Relaxed point defects in Al3PS5Cu2Cd (P-4)

Each is one defect in a periodic cell, named by the atoms that it adds and removes. Nearby atoms may have rearranged, and its site needn't be the most stable one. Unless it was free, the lattice is the bulk crystal's, which may come from another functional.

One S vacancy (Al24Cd8Cu16P8S39, charge +2), relaxed in r2SCAN:
95
Lattice="7.624 7.624 0 -7.624 7.624 0 0 0 16.3333" pbc="T T T"
Al -1.941 1.951 0.014
Al -1.928 9.576 0.011
S -3.79 5.711 1.303
P -0.007 5.674 1.318
S 3.832 5.701 1.308
S -3.809 9.542 1.298
S 3.806 9.539 1.309
P -0.012 13.37 1.318
P 0.033 1.913 1.351
P 0.049 9.54 1.355
Cu -3.812 3.814 2.597
Cu -3.794 7.634 2.554
Al 0.045 7.571 2.639
Cu 3.814 7.622 2.578
Cu -3.794 11.424 2.585
Al 0.002 0.008 2.702
Al 0.003 3.802 2.719
Al 0.042 11.491 2.66
S -5.676 7.607 3.945
S -1.87 7.627 3.923
S 5.703 7.635 3.944
S -1.871 11.428 3.94
S -1.921 3.799 3.951
S 1.945 3.826 3.959
S 1.918 7.576 3.956
S 1.918 11.478 3.965
Al -1.177 9.525 4.823
Cu 1.369 1.901 4.941
Al -5.718 5.741 5.248
Cu -1.826 5.71 5.227
Cu 1.649 9.524 5.192
Al 5.646 9.53 5.2
Cu -1.829 13.356 5.231
Al 1.906 5.693 5.252
S 3.72 9.538 6.398
S 3.832 5.625 6.469
S 0.062 5.694 6.529
S -3.79 5.789 6.462
S 0.063 13.347 6.528
S -0.163 1.912 6.552
S -0.103 9.534 6.714
Cd 3.804 7.663 8.078
Cd 3.804 11.395 8.109
Cd -0.07 3.811 8.2
Cd 0.017 7.512 8.24
Cd 7.552 7.62 8.172
Cd 0.017 11.546 8.264
Cd 3.746 4.246 8.5
Cd -3.875 7.207 8.463
S -1.963 3.843 9.843
S 5.658 7.582 9.802
S -5.822 7.682 9.846
S 1.951 7.651 9.804
S 1.947 11.427 9.844
S 1.8 3.784 9.891
S -1.892 7.599 9.858
S -1.893 11.456 9.896
Al 1.889 1.906 11.148
Cu -5.717 5.737 11.132
Al -1.892 5.709 11.128
Cu 1.908 5.75 11.138
Al 5.731 5.747 11.128
Al 1.919 9.524 11.082
Cu 5.71 9.51 11.108
Cu -1.896 9.517 11.166
S -0.001 1.924 12.385
S -3.784 5.71 12.371
S -0.016 5.7 12.392
S 3.843 5.702 12.375
S -3.839 9.549 12.367
S 0.046 9.545 12.37
S 3.785 9.55 12.362
S -0.019 13.333 12.391
Al 0 0.007 13.622
Al -3.802 7.63 13.596
Al 0.009 7.628 13.613
Al 3.813 7.633 13.587
Cu -3.803 11.438 13.739
Cu 3.809 11.436 13.732
Cu -0.001 3.81 13.768
Cu 0.003 11.434 13.755
S -1.921 3.797 15.023
S 1.925 3.811 15.016
P -5.7 7.609 14.962
P 1.923 7.596 14.969
P -1.905 7.654 14.969
P 5.705 7.654 14.967
S -1.908 11.424 15.027
S 1.918 11.45 15.026
Al -5.66 5.685 16.328
Al -1.95 5.68 16.289
Al 1.966 5.659 16.326
Al 5.669 5.69 16.291
Al -5.661 9.563 16.302
Al 1.974 9.565 16.294

One S vacancy (Al24Cd8Cu16P8S39, charge -2), relaxed in r2SCAN:
95
Lattice="7.624 7.624 0 -7.624 7.624 0 0 0 16.3333" pbc="T T T"
Al -1.915 1.943 0.034
Al 1.964 5.649 0.016
Al -1.921 9.571 0.04
Al -1.924 13.316 0.009
Al 1.938 13.293 0.044
S -3.791 5.721 1.314
S 3.841 5.655 1.325
S -3.813 9.531 1.316
S 3.815 9.524 1.304
P 0.047 1.9 1.392
P 0.011 5.677 1.36
P 0.051 9.54 1.377
P -0.012 13.325 1.43
Cu -3.801 3.81 2.607
Cu 3.852 7.595 2.587
Cu -3.808 7.628 2.655
Al 0.053 7.598 2.706
Cu -3.763 11.396 2.705
Al 0.025 3.795 2.782
Al -7.596 7.632 2.796
Al -0.023 11.406 2.821
S -1.832 7.587 3.904
S 1.963 7.573 3.949
S -1.915 3.749 3.971
S 1.926 3.795 4.038
S 5.709 7.625 3.992
S 1.941 11.506 3.969
S -5.688 7.689 4.071
S -1.892 11.27 4.091
Cu -1.874 5.692 5.242
Cu 2.013 9.54 5.18
Al -5.707 5.743 5.303
Al 1.924 5.718 5.291
Al 5.659 9.511 5.294
Cu -1.869 13.282 5.257
Al -1.757 9.319 5.477
Cu 1.864 1.982 5.568
S 3.8 5.626 6.522
S 0.051 5.714 6.55
S -3.825 5.847 6.508
S -0.198 1.9 6.624
S 0.223 9.554 6.565
S 3.822 9.564 6.567
S 0.054 13.334 6.561
Cd -3.65 8.412 7.058
Cd 3.049 3.306 7.556
Cd 3.832 7.55 8.15
Cd -3.865 3.958 8.179
Cd -0.093 7.661 8.21
Cd -0.148 11.412 8.249
Cd -0.027 3.833 8.274
Cd -7.474 7.605 8.254
S -2.078 7.602 9.685
S -5.503 7.706 9.728
S -2.131 11.451 9.74
S 5.741 7.574 9.802
S 1.91 7.675 9.802
S 1.911 3.839 9.91
S -1.972 3.859 9.871
S 1.861 11.45 9.858
Al -1.946 5.823 11.006
Al -5.702 9.505 11.018
Cu -1.934 9.508 11.013
Al -1.926 13.277 10.999
Cu -5.719 5.854 11.08
Al 1.896 9.542 11.054
Cu 5.722 9.503 11.107
Cu 1.893 5.78 11.153
S 0.005 9.547 12.341
S -0.044 13.317 12.338
S 0.043 1.904 12.365
S -3.783 5.718 12.374
S -0.078 5.729 12.361
S 3.857 5.707 12.374
S -3.842 9.543 12.378
S 3.773 9.547 12.365
Al -3.812 7.632 13.587
Al -0.003 7.638 13.582
Al 3.82 7.622 13.577
Al -0.004 15.229 13.573
Cu -3.807 3.82 13.731
Cu -0.002 3.813 13.725
Cu -3.792 11.432 13.736
Cu 0.003 11.435 13.725
S -1.908 3.796 15.044
S 1.92 3.804 15.025
P -5.72 7.584 14.974
P 1.918 7.587 14.968
P 5.718 7.648 14.976
P -1.903 7.653 14.982
S 1.917 11.448 15.041
S -1.895 11.433 15.057
Al -1.932 5.685 16.322
Al -5.663 9.548 16.317
Al 1.959 9.557 16.31

One S vacancy (Al24Cd8Cu16P8S39, charge +1, atomic moments summing to 0.4 μB), relaxed in r2SCAN:
95
Lattice="7.624 7.624 0 -7.624 7.624 0 0 0 16.3333" pbc="T T T"
Al -1.943 1.953 0.02
Al -5.678 5.678 0.012
Al 1.948 5.667 0.013
S -3.794 5.711 1.29
S 3.83 5.701 1.294
S -3.808 9.543 1.285
P 0.04 9.54 1.315
S 3.797 9.539 1.299
P 0.03 1.913 1.354
P -0.006 5.714 1.356
P -0.009 13.325 1.357
Cu -3.804 3.818 2.591
Cu -3.799 7.632 2.55
Cu 3.82 7.616 2.571
Cu -3.798 11.427 2.581
Al 0.002 3.814 2.716
Al 0.016 7.641 2.706
Al 0.013 11.417 2.727
Al 0 15.242 2.699
S -5.683 7.616 3.939
S -1.925 7.6 3.933
S 5.705 7.645 3.943
S -1.918 3.791 3.951
S 1.939 3.818 3.953
S 1.947 7.547 3.96
S -1.926 11.455 3.953
S 1.947 11.509 3.967
Al -0.985 9.525 4.656
Cu 1.358 1.901 4.934
Cu -1.829 5.704 5.223
Al 1.913 5.685 5.245
Al -5.712 5.75 5.24
Cu 1.613 9.526 5.163
Al 5.654 9.53 5.204
Cu -1.832 13.363 5.228
S 3.723 9.538 6.388
S 3.834 5.627 6.478
S 0.066 5.692 6.528
S -3.789 5.788 6.471
S 0.067 13.349 6.527
S -0.155 1.913 6.561
S -0.138 9.536 6.72
Cd 3.798 7.674 8.065
Cd 3.797 11.385 8.097
Cd -0.067 3.824 8.197
Cd 0.017 7.548 8.212
Cd 7.555 7.609 8.167
Cd 0.017 11.51 8.238
Cd 3.755 4.255 8.507
Cd -3.866 7.204 8.465
S -1.965 3.843 9.842
S 5.657 7.582 9.799
S -5.818 7.684 9.848
S 1.947 7.65 9.805
S 1.945 11.425 9.847
S 1.803 3.781 9.897
S -1.884 7.592 9.865
S -1.883 11.463 9.906
Cu -5.717 5.736 11.127
Al -1.891 5.707 11.129
Cu 1.909 5.751 11.136
Al 5.732 5.751 11.128
Al 1.923 9.522 11.08
Cu 5.71 9.51 11.106
Al 1.888 1.905 11.151
Cu -1.897 9.516 11.166
S -0.002 1.924 12.391
S -3.784 5.707 12.37
S -0.016 5.697 12.395
S 3.845 5.702 12.375
S -3.843 9.544 12.373
S 0.048 9.545 12.371
S 3.787 9.547 12.368
S -0.018 13.339 12.392
Al -0.002 0.007 13.631
Al -3.807 7.622 13.602
Al 0.008 7.628 13.615
Al 3.814 7.628 13.594
Cu -3.809 3.812 13.736
Cu 3.814 3.813 13.742
Cu -0.002 3.809 13.775
Cu 0.003 11.435 13.756
S -1.919 3.803 15.032
S 1.921 3.818 15.025
P -5.703 7.604 14.97
P -1.909 7.646 14.964
P 1.923 7.591 14.964
P 5.705 7.651 14.977
S -1.912 11.433 15.019
S 1.92 11.456 15.019
Al -1.934 5.686 16.311
Al -5.664 9.565 16.307
Al -1.922 9.577 16.33
Al 1.957 9.565 16.284
Al -1.938 13.307 16.311

One S vacancy (Al24Cd8Cu16P8S39, charge -1, atomic moments summing to 0.5 μB), relaxed in r2SCAN:
95
Lattice="7.624 7.624 0 -7.624 7.624 0 0 0 16.3333" pbc="T T T"
Al -1.921 1.946 0.026
Al 1.948 5.668 0.018
Al -1.923 9.574 0.034
Al -1.927 13.316 0.005
Al 1.936 13.288 0.042
S -3.791 5.712 1.313
S 3.832 5.683 1.318
S -3.819 9.536 1.305
S 3.813 9.533 1.305
P 0.045 1.905 1.383
P 0.003 5.682 1.393
P 0.043 9.536 1.388
P -0.014 13.336 1.431
Cu -3.8 3.809 2.622
Cu -3.816 7.626 2.627
Cu 3.838 7.612 2.601
Al 0.033 7.611 2.738
Cu -3.789 11.416 2.664
Al 0.031 3.785 2.791
Al -7.594 7.643 2.79
Al -0.014 11.413 2.811
S -1.884 7.6 3.937
S -1.906 3.757 3.989
S 1.951 7.583 3.976
S 5.715 7.637 3.997
S 1.938 11.492 3.991
S 1.948 3.789 4.053
S -5.674 7.677 4.062
S -1.921 11.313 4.056
Cu 1.971 9.537 5.238
Al -5.702 5.742 5.295
Cu -1.871 5.696 5.256
Al 1.921 5.715 5.289
Al 5.719 9.517 5.301
Cu -1.862 13.298 5.258
Al -1.853 9.386 5.393
Cu 1.946 1.957 5.54
S 3.805 5.622 6.522
S -3.818 5.843 6.519
S -0.095 1.903 6.622
S 0.057 5.709 6.552
S 0.088 9.534 6.55
S 3.853 9.558 6.557
S 0.06 13.33 6.556
Cd -3.815 8.282 7.405
Cd -4.235 10.974 7.689
Cd 3.828 7.56 8.146
Cd -3.848 3.932 8.176
Cd -0.047 7.638 8.218
Cd -0.117 11.414 8.24
Cd -0.013 3.835 8.267
Cd -7.535 7.584 8.257
S -2.084 7.617 9.64
S -5.52 7.696 9.696
S -2.127 11.448 9.713
S 5.721 7.581 9.809
S 1.919 7.666 9.806
S 1.868 11.436 9.839
S 1.937 3.812 9.856
S -1.959 3.86 9.859
Al -1.959 5.824 10.988
Al -5.691 9.501 11.013
Cu -1.936 9.503 11.004
Al -1.944 13.282 11
Cu 1.897 5.742 11.125
Cu -5.718 5.831 11.064
Al 1.894 9.539 11.058
Cu 5.716 9.517 11.112
S 0.05 1.904 12.34
S -0.081 5.734 12.326
S -0.004 9.542 12.329
S -0.048 13.318 12.315
S -3.788 5.722 12.358
S 3.846 5.701 12.367
S -3.838 9.542 12.368
S 3.769 9.546 12.364
Al -3.817 7.631 13.588
Al -0.009 7.632 13.577
Al 3.819 7.62 13.58
Al -0.004 15.23 13.562
Cu -3.805 3.824 13.73
Cu -0.003 3.819 13.7
Cu -3.804 11.43 13.74
Cu -0.001 11.437 13.711
S -1.901 3.802 15.038
S 1.906 3.818 15.027
P -5.725 7.578 14.97
P 1.911 7.6 14.961
P 5.722 7.646 14.97
P -1.908 7.652 14.978
S -1.898 11.434 15.049
S 1.912 11.447 15.032
Al -1.929 5.685 16.326
Al -5.669 9.551 16.305
Al 1.955 9.563 16.314

One P vacancy (Al24Cd8Cu16P7S40, charge -3), loosely relaxed in r2SCAN:
95
Lattice="7.624 7.624 0 -7.624 7.624 0 0 0 16.3333" pbc="T T T"
Al 1.897 5.675 0.015
Al 5.702 5.777 0.03
Al -1.924 9.611 0.042
Al -5.704 5.769 0.072
Al 1.77 2.172 0.234
Al -1.788 2.149 0.25
S -3.785 5.709 1.295
S 3.813 5.712 1.289
S -3.766 9.547 1.3
S 3.733 9.536 1.292
P -0.023 5.499 1.364
P 0.023 9.527 1.388
P -0.019 13.494 1.447
Al -0.016 2.844 2.062
Cu 3.806 3.808 2.628
Cu -3.805 7.633 2.588
Cu 3.818 7.632 2.596
Cu 3.829 11.413 2.623
Al 0.005 7.478 2.654
Al 0.009 11.492 2.721
Al -0.001 0.365 2.799
S -1.826 3.673 3.818
S 1.864 3.739 3.85
S 1.896 7.523 3.948
S -1.891 7.593 3.948
S -5.654 7.534 4.017
S 5.662 7.557 4.037
S -1.893 11.382 3.975
S 1.914 11.422 3.977
Cu -1.866 5.564 5.116
Al 1.868 5.557 5.125
Cu -5.709 9.528 5.198
Al -1.871 9.483 5.206
Cu 1.886 9.459 5.217
Al 5.709 9.522 5.153
Al 1.933 13.298 5.246
Cu -1.905 13.273 5.295
S -0.049 1.899 6.496
S -3.781 5.64 6.479
S 3.728 5.644 6.482
S 0.031 5.654 6.489
S -3.751 9.508 6.482
S -0.03 9.507 6.534
S 3.834 9.52 6.482
S 0.065 13.295 6.55
Cd -0.003 0.01 8.123
Cd -3.802 7.576 8.096
Cd 0.015 7.551 8.123
Cd 3.81 7.581 8.083
Cd -0.009 3.777 8.167
Cd -3.812 11.397 8.161
Cd -0.002 11.402 8.199
Cd 3.821 11.39 8.173
S -1.904 7.605 9.782
S 5.706 7.619 9.778
S -5.707 7.693 9.775
S 1.921 7.678 9.787
S 1.908 3.801 9.85
S -1.909 3.869 9.867
S 1.914 11.43 9.861
S -1.914 11.502 9.861
Cu -1.902 1.903 11.13
Al 1.906 1.912 11.093
Cu -5.743 5.782 11.111
Al -1.925 5.77 11.102
Cu 1.926 5.761 11.124
Al 5.731 5.784 11.092
Cu -1.905 9.525 11.104
Al 1.91 9.528 11.085
S 0.036 1.943 12.378
S -0.031 5.744 12.356
S -3.814 5.789 12.371
S 3.871 5.784 12.378
S -3.836 9.57 12.364
S 0.031 9.573 12.365
S 3.775 9.575 12.37
S -0.032 13.396 12.395
Al -0.004 7.652 13.616
Al 0.003 0.059 13.695
Al -3.857 7.69 13.677
Al 3.855 7.688 13.672
Cu -3.752 11.49 13.727
Cu 3.746 11.493 13.723
Cu -0.005 3.86 13.804
Cu -0.001 11.476 13.756
S -1.979 3.854 14.963
S 1.971 3.889 14.959
P 1.904 7.635 14.97
P -1.908 7.687 14.977
P -5.738 7.733 15.08
P 5.737 7.772 15.065
S -1.886 11.494 15.067
S 1.884 11.519 15.067
Al -1.904 5.681 16.306
Al 1.925 9.599 16.326

One P vacancy (Al24Cd8Cu16P7S40, charge +1), relaxed in r2SCAN:
95
Lattice="7.624 7.624 0 -7.624 7.624 0 0 0 16.3333" pbc="T T T"
Al -1.938 5.736 0.025
Al 1.933 5.665 0.03
Al 5.67 5.714 0.009
Al -1.958 9.597 0.036
Al 1.925 13.309 0.026
Al 1.891 1.925 0.179
S -3.805 5.708 1.3
S 3.82 5.717 1.31
S 3.714 9.558 1.294
P -0.007 5.615 1.384
S -3.811 9.543 1.355
P -0.019 9.541 1.403
P -0.016 13.445 1.373
Cu -3.793 3.831 2.626
Cu -3.785 7.616 2.608
Cu 3.823 7.623 2.594
Cu -3.787 11.449 2.631
Al 0.125 0.226 2.656
Al 0.125 3.583 2.656
Al 0.006 7.575 2.747
Al 0.004 11.496 2.753
S -1.83 3.718 3.867
S 5.784 7.721 3.858
S 1.96 3.813 3.97
S -5.655 7.625 3.963
S -1.9 7.638 3.974
S 1.934 7.595 3.953
S -1.898 11.426 3.981
S 1.929 11.474 3.96
Al -1.869 1.906 5.243
Al -5.714 5.729 5.246
Cu -1.851 5.653 5.181
Al 1.908 5.71 5.243
Cu 5.774 5.792 5.18
Cu 1.899 9.531 5.235
Cu 1.905 1.905 5.254
Al -1.871 9.531 5.256
S -3.798 5.689 6.445
S 3.824 5.733 6.443
S -0.024 1.911 6.54
S 0.048 5.693 6.515
S -3.759 9.534 6.494
S -0.013 9.533 6.535
S 3.859 9.541 6.463
S 0.05 13.354 6.515
Cd -3.792 7.598 8.115
Cd 3.813 7.629 8.123
Cd -3.782 11.461 8.138
Cd -0.005 3.809 8.205
Cd -7.613 7.624 8.189
Cd -0.012 7.606 8.167
Cd 0.007 11.449 8.185
Cd 3.809 11.435 8.156
S 1.937 3.784 9.82
S -5.68 7.634 9.805
S -1.923 7.576 9.82
S 5.701 7.576 9.811
S 1.917 7.66 9.798
S -1.904 11.449 9.846
S 1.919 11.43 9.85
S -1.927 3.835 9.853
Al -5.689 9.514 11.046
Al -1.934 5.719 11.097
Cu 1.898 5.728 11.093
Cu -1.909 9.503 11.122
Al 1.893 9.529 11.059
Cu 5.714 9.506 11.105
Al -1.907 13.335 11.078
Cu -5.703 5.738 11.161
S 0.047 1.929 12.335
S 3.822 5.638 12.361
S -3.788 5.677 12.449
S -0.032 5.714 12.362
S -3.844 9.528 12.38
S 3.778 9.51 12.365
S 0.03 9.552 12.373
S -0.035 13.346 12.393
Al 3.768 7.56 13.544
Al 0.005 0.038 13.585
Al -3.84 7.637 13.643
Al -0.017 7.629 13.593
Cu 0.109 3.811 13.679
Cu 3.878 11.319 13.846
Cu -3.848 11.394 13.785
Cu -0.011 11.441 13.754
P 5.682 7.652 14.93
S -1.786 3.875 15.016
P -5.764 7.647 15.04
P 1.893 7.583 14.969
P -1.915 7.672 14.991
S 1.903 11.444 15.041
S 1.886 3.751 15.13
S -1.919 11.454 15.056
Al 5.041 9.65 15.87
Al 1.835 9.552 16.316

One P vacancy (Al24Cd8Cu16P7S40, charge -1), loosely relaxed in r2SCAN:
95
Lattice="7.624 7.624 0 -7.624 7.624 0 0 0 16.3333" pbc="T T T"
Al 1.922 5.595 0.047
Al 5.696 5.757 0.002
Al -1.915 9.615 0.01
Al -1.888 2.255 0.329
Al -5.738 9.265 0.386
S -3.796 5.694 1.274
P -0.067 5.693 1.331
S 3.828 5.701 1.309
S 3.706 9.555 1.343
P 0.021 13.382 1.343
S -3.704 9.505 1.369
P 0.023 9.549 1.374
Al -0.38 3.543 2.325
Al -7.223 7.882 2.399
Cu 3.728 3.798 2.632
Cu -3.731 7.577 2.616
Cu 3.907 7.625 2.593
Cu 3.77 11.446 2.638
Al 0.014 7.598 2.711
Al -0.009 11.482 2.732
S 1.695 3.733 3.745
S 5.958 7.78 3.734
S 1.943 7.546 3.924
S -1.968 3.806 3.972
S -5.591 7.584 3.986
S -1.861 7.643 4
S -1.93 11.435 3.954
S 1.88 11.451 3.997
Al 1.843 5.587 5.094
Cu 5.775 5.86 5.088
Al -1.857 1.899 5.176
Cu 1.883 1.941 5.166
Cu 1.887 9.471 5.228
Al -1.885 9.553 5.236
Cu -1.879 5.702 5.269
Al 1.886 13.342 5.251
S 3.776 5.673 6.329
S 3.872 9.487 6.443
S -0.025 1.912 6.518
S -3.846 5.688 6.507
S 0.069 5.675 6.509
S -0.033 9.546 6.538
S -3.788 9.55 6.466
S 0.007 13.358 6.511
Cd 3.83 3.852 8.118
Cd 3.792 7.543 8.057
Cd -3.816 7.633 8.123
Cd 0.012 7.599 8.141
Cd 3.824 11.379 8.147
Cd 0.013 3.797 8.196
Cd 7.603 7.638 8.172
Cd -0.004 11.463 8.193
S -1.908 3.827 9.846
S 1.942 3.817 9.846
S -1.905 7.584 9.793
S 1.932 7.646 9.787
S 5.664 7.571 9.789
S -5.715 7.678 9.799
S 1.922 11.415 9.844
S -1.924 11.48 9.854
Al 1.907 1.916 11.08
Al -1.9 5.724 11.082
Al 5.692 5.739 11.117
Cu -5.744 5.753 11.128
Cu -1.912 9.516 11.113
Al 1.921 9.509 11.07
Cu 5.732 9.49 11.12
Cu 1.951 5.757 11.165
S 0.037 1.932 12.379
S -3.786 5.735 12.355
S -0.019 5.68 12.383
S 0.042 9.537 12.358
S 3.79 9.532 12.368
S -3.852 9.575 12.376
S -0.052 13.373 12.402
S 3.86 5.729 12.48
Al 0.021 7.614 13.597
Al -3.827 7.655 13.602
Al -0.011 0.044 13.678
Al 3.878 7.681 13.708
Cu -0.032 11.447 13.745
Cu 3.798 11.447 13.702
Cu 0.031 3.8 13.823
Cu 3.676 3.773 13.877
P -1.906 7.71 14.934
S -1.954 3.86 15.005
P 1.916 7.546 14.989
P -5.704 7.567 14.999
S 1.901 11.39 14.995
S -1.941 11.483 15.04
P 5.773 7.826 15.146
S 1.824 3.602 15.285
Al -1.955 5.747 16.259
Al 1.924 9.529 16.313
Al 1.947 13.236 16.312

One P vacancy (Al24Cd8Cu16P7S40, charge -2, atomic moments summing to 0.4 μB), loosely relaxed in r2SCAN:
95
Lattice="7.624 7.624 0 -7.624 7.624 0 0 0 16.3333" pbc="T T T"
Al 1.913 5.662 0.014
Al 5.69 5.773 0.012
Al -1.915 9.606 0.031
Al -5.688 5.732 0.05
Al 1.85 2.056 0.305
Al -1.878 2.165 0.273
P -0.024 5.516 1.349
S -3.779 5.697 1.29
S 3.817 5.707 1.296
S -3.729 9.535 1.342
S 3.694 9.54 1.316
P 0.02 9.521 1.384
P -0.012 13.474 1.408
Al -0.096 3.034 2.087
Cu 3.794 3.81 2.643
Cu -3.781 7.607 2.594
Cu 3.819 7.626 2.594
Cu 3.825 11.421 2.636
Al 0.089 0.31 2.7
Al 0.008 7.488 2.674
Al 0.007 11.485 2.724
S -1.817 3.673 3.818
S 1.832 3.737 3.827
S 1.905 7.523 3.948
S 5.74 7.629 3.941
S -5.644 7.561 3.991
S -1.882 7.596 3.96
S -1.894 11.4 3.974
S 1.91 11.437 3.977
Cu -1.853 5.569 5.132
Al 1.866 5.559 5.128
Al -1.895 1.904 5.177
Cu 1.906 1.914 5.189
Al -1.872 9.497 5.215
Cu 1.882 9.465 5.215
Cu -1.89 13.343 5.238
Al 1.917 13.315 5.244
S 3.752 5.661 6.441
S -0.039 1.902 6.509
S 0.04 5.65 6.495
S -3.789 5.653 6.46
S -3.761 9.515 6.473
S -0.03 9.513 6.534
S 3.842 9.516 6.465
S 0.052 13.317 6.537
Cd -0.007 0.009 8.147
Cd -3.8 7.582 8.096
Cd 0.012 7.558 8.128
Cd 3.806 7.578 8.083
Cd -3.803 11.418 8.148
Cd -0.004 3.782 8.188
Cd -0.005 11.417 8.196
Cd 3.816 11.399 8.162
S 1.921 3.809 9.849
S -1.907 7.601 9.786
S 5.694 7.61 9.789
S -5.701 7.686 9.779
S 1.921 7.672 9.789
S -1.918 3.863 9.863
S 1.913 11.435 9.855
S -1.916 11.499 9.861
Cu -1.903 1.902 11.13
Al 1.912 1.913 11.084
Cu -5.746 5.781 11.122
Al -1.926 5.762 11.102
Cu 1.929 5.762 11.136
Al 5.724 5.774 11.104
Cu -1.907 9.524 11.106
Al 1.91 9.53 11.077
S 0.039 1.944 12.373
S -0.032 5.719 12.368
S -3.814 5.786 12.382
S 3.864 5.768 12.406
S -3.839 9.573 12.37
S 0.032 9.566 12.364
S 3.774 9.569 12.37
S -0.035 13.402 12.41
Al -0.003 7.64 13.602
Al -0.006 0.071 13.698
Al -3.855 7.693 13.67
Al 3.852 7.689 13.671
Cu 3.751 11.488 13.718
Cu 0.004 3.838 13.806
Cu 3.826 3.848 13.761
Cu -0.012 11.472 13.75
S -1.977 3.842 14.97
S 1.939 3.804 15.05
P 1.9 7.615 14.969
P -1.906 7.688 14.97
P -5.739 7.711 15.089
P 5.73 7.788 15.082
S -1.898 11.486 15.064
S 1.881 11.493 15.051
Al -1.913 5.684 16.287
Al 1.91 9.582 16.314

One Cd vacancy (Al24Cd7Cu16P8S40, charge -2), relaxed in r2SCAN:
95
Lattice="7.624 7.624 0 -7.624 7.624 0 0 0 16.3333" pbc="T T T"
Al -1.93 1.945 0.019
Al 1.937 5.677 0.02
Al -1.933 9.569 0.019
Al 1.933 13.303 0.018
S -3.8 5.706 1.295
S 3.823 5.706 1.298
S -3.819 9.542 1.299
S 3.802 9.542 1.295
P 0.03 1.917 1.373
P -0.026 5.715 1.371
P 0.03 9.533 1.372
P -0.026 13.33 1.373
Cu -3.812 3.812 2.624
Cu 3.812 3.812 2.631
Cu -3.809 7.622 2.597
Cu 3.81 7.625 2.597
Al -0.002 3.815 2.767
Al -7.622 7.623 2.753
Al 0.002 7.623 2.753
Al 0.004 11.433 2.768
S -5.695 7.585 3.949
S 5.698 7.661 3.948
S -1.918 3.775 3.978
S 1.916 3.837 3.984
S 1.918 7.591 3.977
S -1.915 7.656 3.975
S -1.915 11.41 3.982
S 1.92 11.472 3.979
Al -1.841 1.898 5.313
Cu 1.794 1.89 5.278
Cu -1.871 5.712 5.265
Al 1.903 5.711 5.292
Al -1.9 9.536 5.29
Cu 1.872 9.534 5.266
Al 1.842 13.348 5.313
Cu -1.794 13.356 5.275
S -3.833 5.719 6.489
S 3.809 5.72 6.484
S -3.806 9.527 6.483
S 3.834 9.528 6.489
S -0.065 1.715 6.589
S 0.052 5.666 6.569
S -0.05 9.58 6.571
S 0.067 13.531 6.588
Cd 0 11.639 8.15
Cd 0.006 3.608 8.151
Cd -3.809 3.812 8.164
Cd -4.025 7.619 8.182
Cd 0.003 7.622 8.166
Cd 4.028 7.629 8.182
Cd -3.809 11.435 8.164
S 5.92 7.56 9.738
S -5.917 7.686 9.74
S -1.903 3.813 9.846
S 1.908 3.793 9.84
S -1.961 7.576 9.754
S 1.966 7.672 9.755
S 1.908 11.434 9.846
S -1.902 11.454 9.839
Al -1.913 5.724 11.03
Al 5.733 5.781 11.009
Al -5.726 9.465 11.009
Al 1.918 9.524 11.031
Cu -5.735 5.838 11.081
Cu 1.916 5.756 11.086
Cu 5.736 9.408 11.079
Cu -1.911 9.493 11.086
S -3.782 5.708 12.344
S -0.034 5.708 12.347
S 3.858 5.706 12.345
S -3.853 9.542 12.348
S 0.039 9.54 12.347
S 3.788 9.539 12.344
S 0.043 1.932 12.38
S -0.038 13.317 12.382
Al 0.002 0.001 13.572
Al -3.81 7.626 13.559
Al 0.003 7.624 13.572
Al 3.813 7.62 13.559
Cu -3.812 3.812 13.711
Cu 0.002 3.817 13.743
Cu 3.812 3.813 13.715
Cu -0.002 11.431 13.743
S -1.917 3.803 15.032
S 1.92 3.823 15.036
P -5.707 7.597 14.957
P -1.907 7.649 14.956
P 1.912 7.597 14.957
P 5.709 7.651 14.957
S -1.918 11.424 15.036
S 1.918 11.444 15.031
Al -1.947 5.689 16.308
Al 5.68 5.692 16.309
Al -5.676 9.556 16.31
Al 1.949 9.558 16.308
